Relaxed structures from a DFT study of C on S's site in free-standing monolayer SnS (puckered)

They can include metastable forms and reference structures, such as a clean host or a free molecule. Learned potentials proposed many of the starting structures, and made any amorphous part.

A slab (CS49Sn50, charge +1, net moment 1 μB), relaxed in r2SCAN+rVV10:
100
Lattice="19.7938 0 0 0 21.7673 0 0 0 19" pbc="T T F"
Sn 19.791 0.036 7.553
Sn 0.111 4.31 7.742
Sn 3.948 0.1 7.839
Sn 15.774 4.476 7.81
Sn 19.774 17.282 7.793
Sn 15.871 21.729 7.763
Sn 7.932 0.028 7.907
Sn 11.899 0.013 7.889
S 17.826 2.757 7.909
Sn 11.894 4.328 7.931
Sn 15.815 8.731 7.93
Sn -0.001 13.004 7.939
Sn 15.795 13.041 7.947
Sn 3.967 17.389 7.894
Sn 11.877 17.435 7.95
Sn 15.834 17.413 7.935
S 1.972 20.052 7.945
Sn 7.982 4.371 8.013
Sn 7.892 8.623 8.036
Sn 3.916 8.706 8.033
Sn 11.867 8.704 7.996
Sn 19.774 8.741 7.951
Sn 3.978 13.026 7.977
Sn 11.821 13.04 8.003
Sn 7.888 13.053 8.02
Sn 7.924 17.455 7.955
Sn 4.045 4.534 8.2
S 17.884 20.016 8.208
S 13.898 2.616 8.262
S 17.798 6.993 8.304
S 2.002 15.626 8.327
S 17.798 15.621 8.344
S 13.904 20.039 8.308
S 5.913 20.078 8.274
S 9.894 20.063 8.344
S 9.923 2.593 8.391
S 5.923 2.715 8.428
S 5.795 6.767 8.437
S 9.885 6.945 8.444
S 1.957 7.015 8.447
S 13.841 6.976 8.396
S 2.004 11.289 8.412
S 9.829 11.272 8.419
S 13.806 11.316 8.417
S 17.785 11.314 8.392
S 5.92 15.718 8.426
S 9.903 15.708 8.404
S 13.856 15.695 8.4
S 5.952 11.297 8.463
S 1.566 2.252 8.656
C 0.549 1.089 9.539
S 16.083 0.506 10.26
Sn 18.37 2.094 10.28
S 19.726 4.736 10.31
S 0.006 17.836 10.325
S 3.984 0.385 10.392
S 11.967 0.439 10.416
S 7.886 0.461 10.449
S 15.871 4.719 10.373
S 3.841 18.001 10.439
Sn 1.863 19.553 10.395
S 11.91 4.734 10.476
S 11.856 9.122 10.534
S 15.818 9.133 10.471
S 19.759 9.16 10.489
S 0 13.468 10.467
S 3.965 13.489 10.507
S 11.832 13.498 10.532
S 15.811 13.498 10.484
S 7.899 17.93 10.466
S 11.914 17.939 10.475
S 15.906 17.924 10.47
S 7.927 4.754 10.561
S 7.857 9.033 10.55
S 3.95 9.106 10.571
S 7.906 13.551 10.551
S 3.872 4.741 10.706
Sn 17.825 19.663 10.729
Sn 14.052 2.169 10.789
Sn 17.808 6.473 10.827
Sn 5.919 19.758 10.836
Sn 9.968 2.131 10.915
Sn 5.908 2.201 10.944
Sn 13.906 6.448 10.913
Sn 9.861 10.811 10.95
Sn 13.849 10.858 10.948
Sn 17.781 10.87 10.934
Sn 1.97 15.21 10.876
Sn 13.823 15.227 10.925
Sn 17.802 15.195 10.885
Sn 9.881 15.297 10.939
Sn 9.897 19.643 10.889
Sn 13.881 19.683 10.855
Sn 1.873 6.472 10.965
Sn 5.911 6.473 11.02
Sn 9.937 6.467 10.979
Sn 5.917 10.835 10.99
Sn 1.951 10.866 10.953
Sn 5.929 15.246 10.951
Sn 1.624 0.566 11.447

A slab (CS49Sn50, charge +1, net moment 1 μB), relaxed in r2SCAN+rVV10:
100
Lattice="19.7938 0 0 0 21.7673 0 0 0 19" pbc="T T F"
Sn 0.019 21.628 7.705
Sn 0.015 4.489 7.949
Sn 15.732 4.503 7.908
Sn 15.872 21.7 7.876
Sn 11.894 -0.001 8.007
S 17.793 2.832 7.972
Sn 11.881 4.324 8.02
Sn 0.006 17.293 8.002
Sn 3.936 21.757 8.031
Sn 7.918 21.765 8.039
Sn 7.989 4.365 8.102
Sn 7.926 8.669 8.15
Sn 11.871 8.729 8.102
Sn 15.813 8.737 8.053
Sn 19.772 8.774 8.099
Sn 0.004 13.023 8.098
Sn 3.973 13.043 8.134
Sn 11.824 13.012 8.117
Sn 15.807 13.041 8.079
Sn 7.887 13.051 8.146
Sn 3.955 17.385 8.087
Sn 7.918 17.409 8.091
Sn 11.875 17.413 8.075
Sn 15.836 17.354 8.057
Sn 4.113 4.618 8.249
Sn 3.917 8.751 8.164
S 13.884 2.611 8.353
S 1.974 19.978 8.365
S 13.909 20.028 8.425
S 17.872 19.979 8.39
S 9.922 2.584 8.486
S 5.929 2.728 8.513
S 5.801 6.793 8.545
S 9.895 6.968 8.543
S 13.837 7.001 8.512
S 17.81 6.989 8.452
S 9.821 11.245 8.541
S 13.815 11.303 8.536
S 17.795 11.319 8.539
S 2.005 15.609 8.52
S 17.803 15.594 8.49
S 9.908 15.688 8.543
S 13.841 15.658 8.525
S 5.912 20.033 8.463
S 9.892 20.045 8.469
S 1.96 7.048 8.58
S 2.003 11.289 8.569
S 5.949 11.305 8.601
S 5.93 15.679 8.571
S 1.447 2.294 8.803
C 0.401 1.055 9.615
Sn 18.236 2.065 10.328
S 16.057 0.517 10.369
S 11.963 0.437 10.531
S 15.85 4.732 10.478
S 19.709 4.779 10.516
S 0 17.781 10.524
S 3.988 0.383 10.564
S 7.901 0.458 10.568
S 11.908 4.739 10.563
S 7.939 4.767 10.649
S 11.859 9.125 10.646
S 15.82 9.133 10.592
S 19.755 9.158 10.64
S 0 13.462 10.63
S 11.832 13.454 10.648
S 15.804 13.481 10.614
S 3.894 17.913 10.625
S 7.92 17.892 10.608
S 11.92 17.931 10.598
S 15.886 17.868 10.591
S 7.854 9.021 10.671
S 3.959 9.113 10.706
S 3.97 13.477 10.669
S 7.923 13.521 10.679
S 3.861 4.74 10.764
Sn 14.017 2.2 10.885
Sn 1.909 19.583 10.892
Sn 17.851 19.559 10.916
Sn 9.961 2.135 11.017
Sn 5.935 2.193 11.032
Sn 13.889 6.459 11.027
Sn 17.768 6.502 10.989
Sn 17.805 15.2 11.036
Sn 5.932 19.638 11.02
Sn 9.907 19.636 11.012
Sn 13.894 19.653 10.971
Sn 1.893 6.505 11.097
Sn 5.919 6.465 11.125
Sn 9.939 6.478 11.076
Sn 5.927 10.841 11.127
Sn 9.863 10.806 11.078
Sn 1.954 10.868 11.106
Sn 13.849 10.859 11.071
Sn 17.776 10.875 11.079
Sn 1.974 15.206 11.064
Sn 5.937 15.232 11.1
Sn 13.822 15.194 11.053
Sn 9.891 15.252 11.077
Sn 1.814 1.619 11.295

A slab (CS49Sn50, charge +1, net moment 1 μB), relaxed in r2SCAN+rVV10:
100
Lattice="19.7938 0 0 0 21.7673 0 0 0 19" pbc="T T F"
Sn 19.478 0.303 7.635
Sn 15.632 0.142 8.185
Sn 0.047 4.304 8.214
Sn 7.875 4.344 8.243
Sn 3.958 4.365 8.248
Sn 0.015 8.688 8.241
Sn 3.923 8.674 8.224
Sn 15.882 8.692 8.246
Sn 7.814 8.752 8.242
Sn 7.961 12.94 8.219
Sn 0.005 13.032 8.215
Sn 3.927 13.029 8.216
Sn 11.951 13.099 8.238
Sn 15.886 13.093 8.229
Sn 0.063 17.448 8.193
Sn 7.961 17.411 8.221
Sn 11.881 17.371 8.19
Sn 15.823 17.426 8.238
Sn 11.846 21.748 8.237
Sn 7.954 0.015 8.272
Sn 4.092 0.095 8.295
Sn 11.733 4.458 8.259
Sn 15.65 4.533 8.276
Sn 11.766 8.796 8.277
Sn 4.027 17.317 8.274
S 17.689 20.198 8.281
S 2.028 2.589 8.473
S 10.025 11.133 8.625
S 5.991 15.6 8.63
S 13.834 15.605 8.586
S 9.882 15.657 8.639
S 17.906 15.742 8.622
S 18.118 2.294 8.68
S 5.916 2.579 8.68
S 9.848 2.646 8.712
S 13.721 2.782 8.687
S 14.046 6.745 8.665
S 1.973 6.927 8.679
S 5.905 6.972 8.705
S 17.825 6.972 8.675
S 9.824 7.07 8.69
S 1.98 11.295 8.675
S 5.914 11.323 8.672
S 17.828 11.304 8.661
S 13.905 11.369 8.663
S 1.992 15.681 8.672
S 5.963 20.049 8.691
S 9.897 20.01 8.671
S 13.837 20.038 8.659
S 1.936 20.283 8.916
C 0.797 21.505 9.525
Sn 18.734 20.455 10.555
S 15.724 0.576 10.731
S 8.012 13.358 10.742
S 0.012 13.486 10.74
S 15.811 17.737 10.74
S 11.89 17.802 10.727
S 0.044 18.085 10.708
S 7.89 0.441 10.809
S 11.827 0.449 10.762
S 3.96 0.465 10.818
Sn 1.551 1.487 10.798
S 16.076 4.509 10.812
S 3.942 4.727 10.793
S 0.021 4.755 10.751
S 7.862 4.805 10.77
S 11.772 4.94 10.802
S 12.04 8.999 10.814
S 0.001 9.126 10.778
S 3.937 9.134 10.757
S 7.882 9.209 10.783
S 15.849 9.167 10.771
S 3.96 13.498 10.76
S 11.893 13.494 10.751
S 15.908 13.589 10.754
S 4.084 17.753 10.811
S 7.942 17.848 10.758
Sn 5.892 2.248 11.244
Sn 9.855 2.161 11.243
Sn 13.728 2.232 11.217
Sn 17.629 2.354 11.201
Sn 1.978 6.463 11.22
Sn 5.854 6.503 11.236
Sn 17.884 6.468 11.203
Sn 9.757 6.6 11.237
Sn 13.701 6.688 11.195
Sn 1.962 10.857 11.215
Sn 5.876 10.884 11.224
Sn 9.886 10.906 11.17
Sn 13.924 10.922 11.193
Sn 17.843 10.891 11.2
Sn 6.013 15.134 11.171
Sn 1.97 15.179 11.199
Sn 9.973 15.199 11.178
Sn 17.851 15.334 11.165
Sn 13.966 15.398 11.154
Sn 13.959 19.485 11.187
Sn 6.054 19.608 11.22
Sn 9.962 19.555 11.204
Sn 2.236 19.436 11.365

A slab (CS49Sn50, charge +2), relaxed in HSE06:
100
Lattice="19.8228 0 0 0 22.1929 0 0 0 19" pbc="T T F"
Sn 0.221 21.856 7.596
Sn 4.043 22.047 8.08
Sn 3.894 8.84 8.225
Sn 7.793 8.913 8.246
Sn 3.863 13.34 8.198
Sn 19.788 13.251 8.231
Sn 7.809 13.432 8.249
Sn 3.993 17.65 8.202
Sn 8.03 17.712 8.231
Sn 19.784 17.683 8.179
Sn 7.989 22.147 8.206
Sn 11.962 0.009 8.261
Sn 15.984 0.115 8.336
Sn 7.991 4.432 8.261
Sn 11.774 4.532 8.3
Sn 19.775 4.53 8.281
Sn 15.72 4.589 8.347
Sn 15.897 8.761 8.319
Sn 19.814 8.894 8.316
Sn 11.731 9.05 8.299
Sn 11.961 13.209 8.253
Sn 15.876 13.26 8.275
Sn 11.981 17.764 8.269
Sn 15.91 17.751 8.272
S 1.733 2.516 8.365
Sn 4.158 4.68 8.381
S 2.128 20.208 8.49
S 5.955 2.787 8.593
S 10.108 11.26 8.582
S 5.892 11.689 8.606
S 6.128 15.794 8.603
S 1.971 16.002 8.593
S 6.002 20.374 8.571
S 9.97 20.437 8.618
S 9.911 2.673 8.697
S 13.764 2.869 8.697
S 14.207 6.71 8.707
S 5.819 6.986 8.654
S 1.959 7.112 8.687
S 9.782 7.297 8.668
S 1.964 11.541 8.658
S 13.904 11.509 8.699
S 17.841 11.507 8.676
S 17.83 15.949 8.653
S 10.001 16.016 8.653
S 13.949 16.022 8.677
S 14.012 20.54 8.684
S 17.984 20.613 8.71
S 17.893 7.12 8.757
S 18.668 2.126 8.966
C 0.487 1.327 9.103
S 3.888 0.433 10.569
S 7.876 0.433 10.731
S 3.951 9.351 10.736
S 3.946 13.838 10.739
S 4.053 18.084 10.743
S 0.033 18.165 10.711
S 11.898 0.467 10.792
S 0.136 4.912 10.822
S 7.902 4.908 10.796
S 11.735 5.084 10.834
S 12.137 9.023 10.833
S 0.016 9.334 10.847
S 15.898 9.312 10.839
S 7.79 9.459 10.761
S 8.116 13.573 10.792
S 15.872 13.734 10.806
S 0.009 13.758 10.756
S 11.93 13.754 10.774
S 7.965 18.22 10.75
S 11.972 18.271 10.793
S 15.972 18.294 10.809
S 15.831 0.671 10.864
Sn 1.71 1.928 10.919
S 16.296 4.437 10.86
S 3.964 4.864 10.904
Sn 2.072 19.827 11.028
Sn 5.851 2.163 11.104
Sn 5.813 11.173 11.15
Sn 9.748 11.194 11.111
Sn 1.938 15.543 11.148
Sn 5.974 15.455 11.134
Sn 6.009 19.946 11.11
Sn 9.855 2.149 11.208
Sn 13.776 2.304 11.224
Sn 5.928 6.601 11.238
Sn 2.033 6.688 11.243
Sn 9.754 6.754 11.222
Sn 13.671 6.827 11.227
Sn 13.927 10.993 11.232
Sn 1.968 11.085 11.197
Sn 17.853 11.076 11.221
Sn 10.001 15.493 11.17
Sn 13.918 15.484 11.194
Sn 17.851 15.48 11.186
Sn 17.952 19.946 11.191
Sn 9.96 19.973 11.156
Sn 13.943 20.02 11.205
Sn 17.931 6.528 11.277
Sn 17.763 2.355 11.404

A slab (CS49Sn50, charge +2, net moment 2 μB), relaxed in HSE06:
100
Lattice="19.8228 0 0 0 22.1929 0 0 0 19" pbc="T T F"
Sn 19.278 0.276 7.587
Sn 0.017 4.444 8.225
Sn 4.036 4.537 8.249
Sn 15.621 0.14 8.301
Sn 4.244 0.184 8.261
S 2.06 2.791 8.315
Sn 7.911 4.421 8.305
Sn 3.936 8.883 8.343
Sn 0.021 17.668 8.327
Sn 11.824 22.18 8.346
Sn 8.011 0.005 8.368
Sn 11.731 4.562 8.374
Sn 15.64 4.644 8.389
Sn 15.902 8.838 8.413
Sn 0.011 8.858 8.366
Sn 11.815 8.908 8.442
Sn 7.84 8.966 8.379
Sn 7.982 13.227 8.43
Sn 3.936 13.288 8.379
Sn 11.954 13.301 8.443
Sn 15.873 13.272 8.41
Sn 19.803 13.25 8.371
Sn 4.001 17.606 8.385
Sn 7.963 17.742 8.399
Sn 11.913 17.756 8.425
Sn 15.866 17.783 8.354
S 17.659 20.646 8.496
S 18.219 2.342 8.748
S 5.928 2.651 8.671
S 1.988 7.099 8.713
S 5.992 20.491 8.719
S 9.864 2.729 8.784
S 13.72 2.891 8.76
S 14.05 6.886 8.782
S 17.852 7.124 8.779
S 5.93 7.191 8.774
S 9.83 7.242 8.783
S 10.056 11.421 8.804
S 17.83 11.513 8.797
S 1.966 11.552 8.798
S 5.949 11.586 8.802
S 13.883 11.555 8.84
S 1.983 15.938 8.765
S 5.978 15.934 8.788
S 9.918 16.02 8.828
S 13.926 16.046 8.833
S 17.853 16.028 8.762
S 9.915 20.407 8.785
S 13.815 20.479 8.759
S 1.977 20.678 8.894
C 0.94 21.964 9.158
Sn 1.523 1.564 10.482
S 3.922 0.565 10.767
S 15.711 0.653 10.835
S 0.07 4.827 10.782
S 3.967 4.846 10.8
S 7.846 4.9 10.829
S 19.81 18.3 10.823
S 7.878 0.496 10.89
S 11.827 0.505 10.867
S 16.131 4.571 10.912
S 11.76 5.061 10.924
S 0.011 9.289 10.905
S 3.941 9.338 10.882
S 15.871 9.312 10.944
S 7.899 9.414 10.933
S 3.958 13.768 10.921
S 15.885 13.774 10.934
S 19.803 13.764 10.902
S 3.961 18.215 10.897
S 7.894 18.271 10.92
S 15.975 18.43 10.867
S 12.039 9.123 10.988
S 8.012 13.679 10.955
S 11.927 13.825 10.968
S 11.921 18.251 10.952
Sn 17.893 20.182 11.03
Sn 5.872 2.321 11.24
Sn 1.999 6.573 11.241
Sn 9.831 2.213 11.317
Sn 13.71 2.32 11.286
Sn 17.649 2.405 11.267
Sn 17.948 6.522 11.288
Sn 5.866 6.616 11.288
Sn 9.735 6.703 11.318
Sn 13.681 6.8 11.316
Sn 1.962 11.036 11.33
Sn 9.896 11.046 11.331
Sn 17.874 11.035 11.331
Sn 5.873 11.101 11.341
Sn 5.986 15.429 11.323
Sn 1.96 15.467 11.308
Sn 17.852 15.516 11.304
Sn 5.969 20.041 11.257
Sn 9.919 19.975 11.33
Sn 13.874 20.047 11.3
Sn 13.94 11.037 11.36
Sn 9.945 15.53 11.351
Sn 13.918 15.531 11.352
Sn 2.015 19.814 11.413

A slab (CS49Sn50, charge +1, net moment 1 μB), relaxed in HSE06:
100
Lattice="19.8228 0 0 0 22.1929 0 0 0 19" pbc="T T F"
Sn 19.503 0.299 7.642
Sn 0.053 4.337 8.217
Sn 3.987 4.433 8.239
Sn 3.915 8.824 8.229
Sn 7.954 13.173 8.238
Sn 3.91 13.283 8.23
Sn 19.82 13.276 8.246
Sn 11.894 17.688 8.244
Sn 0.062 17.783 8.216
Sn 7.985 0.006 8.303
Sn 4.13 0.078 8.293
Sn 15.635 0.16 8.266
Sn 7.898 4.418 8.258
Sn 11.732 4.562 8.3
Sn 15.656 4.644 8.317
Sn 0.012 8.834 8.265
Sn 15.906 8.814 8.278
Sn 7.797 8.938 8.253
Sn 11.737 9.013 8.3
Sn 11.972 13.336 8.281
Sn 15.917 13.35 8.285
Sn 4.042 17.62 8.274
Sn 7.978 17.728 8.259
Sn 15.826 17.739 8.312
S 17.709 20.662 8.314
Sn 11.878 22.154 8.298
S 2.055 2.655 8.423
S 1.969 7.071 8.64
S 10.04 11.34 8.596
S 1.972 11.541 8.65
S 5.899 11.575 8.633
S 6.012 15.904 8.614
S 13.84 15.91 8.589
S 9.897 15.97 8.636
S 17.937 16.084 8.64
S 18.193 2.302 8.689
S 5.947 2.656 8.653
S 9.868 2.721 8.71
S 13.72 2.896 8.691
S 14.091 6.858 8.657
S 5.905 7.134 8.668
S 17.861 7.109 8.666
S 9.818 7.277 8.663
S 13.939 11.62 8.668
S 17.851 11.55 8.657
S 1.99 16.012 8.654
S 9.924 20.419 8.673
S 13.869 20.445 8.704
S 5.998 20.452 8.66
S 1.991 20.691 8.911
C 0.856 21.919 9.493
Sn 18.845 20.886 10.541
Sn 1.582 1.512 10.727
S 0.045 4.839 10.747
S 0.07 18.503 10.714
S 3.987 0.498 10.803
S 7.902 0.47 10.83
S 11.845 0.492 10.807
S 15.731 0.654 10.793
S 16.137 4.577 10.842
S 3.961 4.845 10.775
S 7.872 4.939 10.773
S 11.758 5.109 10.831
S 12.067 9.18 10.832
S 0.004 9.317 10.793
S 3.928 9.327 10.752
S 15.88 9.349 10.793
S 7.864 9.434 10.788
S 8.015 13.598 10.756
S 11.884 13.739 10.78
S 0.022 13.766 10.765
S 3.957 13.787 10.77
S 15.945 13.892 10.804
S 15.764 18.014 10.813
S 4.103 18.11 10.803
S 7.956 18.213 10.785
S 11.889 18.152 10.776
Sn 9.869 11.131 11.138
Sn 6.016 15.4 11.143
Sn 9.864 2.197 11.231
Sn 5.91 2.285 11.205
Sn 13.731 2.306 11.213
Sn 17.66 2.414 11.21
Sn 17.929 6.54 11.183
Sn 1.991 6.568 11.171
Sn 5.862 6.628 11.191
Sn 9.741 6.759 11.204
Sn 13.682 6.861 11.176
Sn 1.96 11.052 11.182
Sn 5.853 11.095 11.181
Sn 13.949 11.097 11.183
Sn 17.875 11.075 11.181
Sn 9.978 15.445 11.163
Sn 1.969 15.472 11.175
Sn 17.9 15.609 11.172
Sn 13.992 15.695 11.158
Sn 13.954 19.815 11.216
Sn 9.968 19.922 11.196
Sn 6.065 19.977 11.179
Sn 2.276 19.807 11.358

A slab (CS49Sn50), relaxed in HSE06:
100
Lattice="19.8228 0 0 0 22.1929 0 0 0 19" pbc="T T F"
Sn 19.614 0.162 7.717
Sn 0.05 4.215 8.208
Sn 3.975 4.383 8.194
Sn 7.899 4.425 8.217
Sn 3.893 8.826 8.219
Sn 7.773 8.972 8.232
Sn 7.923 13.214 8.246
Sn 3.879 13.329 8.249
Sn 8.006 17.689 8.25
Sn 4.101 22.16 8.199
Sn 15.725 0.028 8.257
Sn 11.734 4.57 8.258
Sn 15.692 4.593 8.315
Sn 0.011 8.817 8.276
Sn 15.933 8.769 8.281
Sn 11.717 9.067 8.282
Sn 11.999 13.338 8.291
Sn 19.811 13.318 8.281
Sn 15.932 13.375 8.32
Sn 4.065 17.6 8.317
Sn 11.915 17.666 8.259
Sn 0.057 17.877 8.311
Sn 7.965 22.146 8.264
Sn 11.905 22.118 8.276
S 2.079 2.59 8.404
Sn 15.859 17.774 8.36
S 17.728 20.551 8.426
S 5.977 2.668 8.601
S 9.869 2.719 8.649
S 13.703 2.901 8.636
S 14.148 6.808 8.631
S 1.965 7.066 8.622
S 5.893 7.152 8.63
S 9.796 7.327 8.626
S 10.064 11.329 8.568
S 5.868 11.619 8.621
S 6.06 15.843 8.599
S 9.918 15.929 8.64
S 13.848 15.902 8.613
S 6.011 20.368 8.632
S 9.929 20.394 8.639
S 18.215 2.198 8.7
S 17.89 7.078 8.67
S 1.958 11.576 8.661
S 13.969 11.624 8.668
S 17.86 11.574 8.673
S 1.984 16.043 8.684
S 17.944 16.119 8.693
S 13.858 20.381 8.709
S 2.037 20.572 8.857
C 0.86 21.739 9.6
S 4.038 0.441 10.708
Sn 1.592 1.368 10.697
S 0.076 4.775 10.733
S 3.972 4.829 10.729
S 7.88 4.958 10.728
S 3.914 9.336 10.737
Sn 18.875 20.905 10.725
S 7.91 0.451 10.778
S 11.837 0.48 10.771
S 15.673 0.624 10.771
S 16.171 4.502 10.835
S 11.736 5.132 10.782
S 12.111 9.146 10.803
S 0.01 9.319 10.8
S 15.904 9.329 10.789
S 7.833 9.472 10.761
S 8.047 13.545 10.766
S 11.887 13.7 10.79
S 0.022 13.794 10.798
S 3.951 13.822 10.788
S 15.951 13.903 10.837
S 4.172 18.009 10.838
S 11.873 18.137 10.787
S 7.983 18.178 10.769
S 0.088 18.469 10.824
S 15.734 17.991 10.867
Sn 5.904 2.246 11.135
Sn 1.991 6.519 11.142
Sn 5.857 6.619 11.144
Sn 13.685 6.858 11.137
Sn 9.823 11.203 11.107
Sn 6 15.436 11.136
Sn 9.858 2.189 11.161
Sn 13.728 2.307 11.153
Sn 17.676 2.276 11.201
Sn 17.949 6.445 11.175
Sn 9.734 6.787 11.157
Sn 1.952 11.056 11.181
Sn 5.824 11.114 11.162
Sn 13.962 11.065 11.173
Sn 17.879 11.064 11.185
Sn 9.995 15.412 11.162
Sn 1.965 15.519 11.2
Sn 17.904 15.628 11.211
Sn 14.009 15.709 11.177
Sn 13.933 19.814 11.225
Sn 6.059 19.917 11.154
Sn 9.961 19.916 11.164
Sn 2.276 19.822 11.283

A slab (CS49Sn50, charge -1, net moment 1 μB), relaxed in r2SCAN+rVV10:
100
Lattice="19.7938 0 0 0 21.7673 0 0 0 19" pbc="T T F"
Sn 15.786 0.009 7.946
Sn 11.85 0.017 8
Sn 3.955 4.368 8.039
Sn 11.893 13.019 8.025
Sn 7.92 13.075 8.047
Sn 7.93 17.356 7.978
Sn 11.864 17.389 7.991
Sn 15.814 17.4 7.984
Sn 19.773 17.482 8.014
Sn 3.989 21.714 7.962
Sn 7.9 21.758 8.021
Sn 15.934 4.273 8.137
Sn 19.789 4.279 8.055
Sn 7.911 4.367 8.054
Sn 11.901 4.375 8.072
Sn 0.007 8.693 8.096
Sn 3.946 8.724 8.085
Sn 7.924 8.74 8.072
Sn 11.909 8.699 8.08
Sn 15.866 8.675 8.088
Sn 15.847 13.044 8.05
Sn 3.94 13.113 8.07
Sn 19.79 13.079 8.066
Sn 3.96 17.422 8.076
Sn 19.774 21.763 8.179
S 2.007 2.612 8.398
S 5.935 2.628 8.449
S 5.983 15.613 8.401
S 9.917 15.63 8.429
S 13.849 15.669 8.437
S 17.805 15.707 8.44
S 2 20.003 8.392
S 5.959 19.985 8.418
S 9.89 20.046 8.419
S 13.811 20.031 8.383
S 17.762 20.047 8.353
S 9.902 2.646 8.46
S 13.88 2.627 8.481
S 13.895 6.938 8.501
S 1.978 6.968 8.51
S 5.944 7.01 8.491
S 9.9 6.991 8.494
S 17.84 6.958 8.536
S 9.931 11.291 8.457
S 13.888 11.303 8.489
S 17.819 11.324 8.496
S 1.973 11.354 8.504
S 5.903 11.365 8.483
S 1.921 15.726 8.458
S 17.894 2.5 8.578
C 0.184 0.396 10.318
S 3.968 0.369 10.479
S 11.881 0.448 10.528
S 15.833 0.351 10.472
S 7.908 0.45 10.54
S 11.892 13.488 10.545
S 7.941 17.824 10.497
S 11.859 17.862 10.505
S 15.778 17.878 10.507
S 19.718 18.023 10.516
S 0.024 4.722 10.585
S 15.869 4.74 10.647
S 3.978 4.791 10.567
S 7.914 4.798 10.582
S 11.889 4.792 10.599
S 11.895 9.142 10.598
S 15.855 9.137 10.611
S 0.012 9.167 10.618
S 3.955 9.177 10.605
S 7.911 9.201 10.592
S 7.938 13.477 10.554
S 15.836 13.532 10.569
S 19.77 13.544 10.58
S 3.918 13.609 10.587
S 4.04 17.709 10.579
Sn 1.812 1.938 10.891
Sn 9.873 19.574 10.943
Sn 13.811 19.634 10.923
Sn 17.691 19.624 10.896
Sn 1.423 20.273 10.881
Sn 18.204 1.638 11.028
Sn 5.88 2.145 10.967
Sn 13.93 2.127 10.992
Sn 9.887 2.166 10.978
Sn 1.98 6.461 11.028
Sn 5.925 6.529 11.01
Sn 9.906 6.524 11.014
Sn 13.905 6.497 11.026
Sn 1.979 10.907 11.027
Sn 5.937 10.938 11.008
Sn 9.902 10.93 10.992
Sn 13.868 10.862 11.018
Sn 17.824 10.888 11.024
Sn 9.87 15.203 10.965
Sn 13.835 15.241 10.969
Sn 1.951 15.349 10.989
Sn 17.803 15.278 10.968
Sn 5.866 15.405 10.961
Sn 5.869 19.502 10.954
Sn 17.856 6.441 11.054

A slab (CS49Sn50, charge -1, net moment 1 μB), relaxed in r2SCAN+rVV10:
100
Lattice="19.7938 0 0 0 21.7673 0 0 0 19" pbc="T T F"
Sn 3.985 21.724 7.893
Sn 15.81 21.725 7.893
Sn 0 17.378 7.967
Sn 3.947 17.426 8.045
Sn 7.918 17.383 8.025
Sn 11.876 17.383 8.025
Sn 15.847 17.425 8.043
Sn 7.927 21.756 7.984
Sn 11.868 21.755 7.983
Sn 0.001 -0.001 8.139
Sn 0.001 4.285 8.059
Sn 3.915 4.345 8.09
Sn 15.88 4.343 8.09
Sn 7.896 4.368 8.08
Sn 11.899 4.367 8.081
Sn 0 13.053 8.123
Sn 3.958 13.062 8.128
Sn 7.91 13.082 8.141
Sn 11.884 13.082 8.14
Sn 15.836 13.061 8.127
Sn 0 8.696 8.162
Sn 3.946 8.714 8.162
Sn 7.919 8.733 8.159
Sn 11.876 8.733 8.159
Sn 15.848 8.713 8.162
S 1.988 19.99 8.265
S 17.807 19.992 8.267
S 5.92 2.617 8.444
S 13.874 2.617 8.444
S 5.978 19.988 8.364
S 9.897 20.024 8.414
S 13.816 19.988 8.363
S 1.991 2.603 8.478
S 9.897 2.647 8.452
S 17.805 2.601 8.477
S 9.897 15.634 8.493
S 1.983 15.666 8.473
S 5.924 15.684 8.505
S 13.87 15.684 8.504
S 17.811 15.666 8.472
S 1.977 6.976 8.578
S 5.947 7.006 8.563
S 9.897 6.986 8.559
S 13.848 7.005 8.563
S 17.818 6.976 8.578
S 1.981 11.333 8.577
S 5.935 11.333 8.583
S 13.859 11.332 8.583
S 17.814 11.333 8.577
S 9.897 11.366 8.585
C 0.003 0.536 10.238
S 3.968 0.305 10.411
S 15.827 0.305 10.412
S 7.909 0.432 10.505
S 11.886 0.432 10.505
S 0.001 17.915 10.465
S 7.92 17.867 10.531
S 11.874 17.868 10.53
S 0 4.7 10.6
S 3.972 4.76 10.621
S 7.905 4.756 10.617
S 11.89 4.756 10.617
S 15.824 4.758 10.621
S 0 13.548 10.637
S 3.951 13.555 10.645
S 15.843 13.554 10.644
S 3.906 17.946 10.552
S 15.887 17.945 10.551
S 0 9.159 10.688
S 3.956 9.155 10.691
S 7.928 9.173 10.688
S 11.867 9.172 10.688
S 15.838 9.155 10.691
S 7.902 13.556 10.66
S 11.893 13.556 10.66
Sn 1.88 19.771 10.801
Sn 17.911 19.766 10.802
Sn 5.849 2.098 10.949
Sn 13.947 2.097 10.95
Sn 5.899 19.645 10.92
Sn 9.897 19.593 10.95
Sn 13.896 19.646 10.919
Sn 1.707 1.79 10.955
Sn 18.092 1.787 10.956
Sn 9.898 2.147 10.967
Sn 1.974 15.304 11.012
Sn 5.928 15.304 11.039
Sn 9.897 15.301 11.033
Sn 13.866 15.304 11.039
Sn 17.82 15.304 11.011
Sn 1.962 6.415 11.086
Sn 17.833 6.414 11.086
Sn 5.916 6.484 11.074
Sn 9.898 6.471 11.066
Sn 13.88 6.482 11.074
Sn 1.976 10.886 11.103
Sn 5.934 10.891 11.105
Sn 9.898 10.911 11.107
Sn 13.86 10.89 11.104
Sn 17.819 10.886 11.103
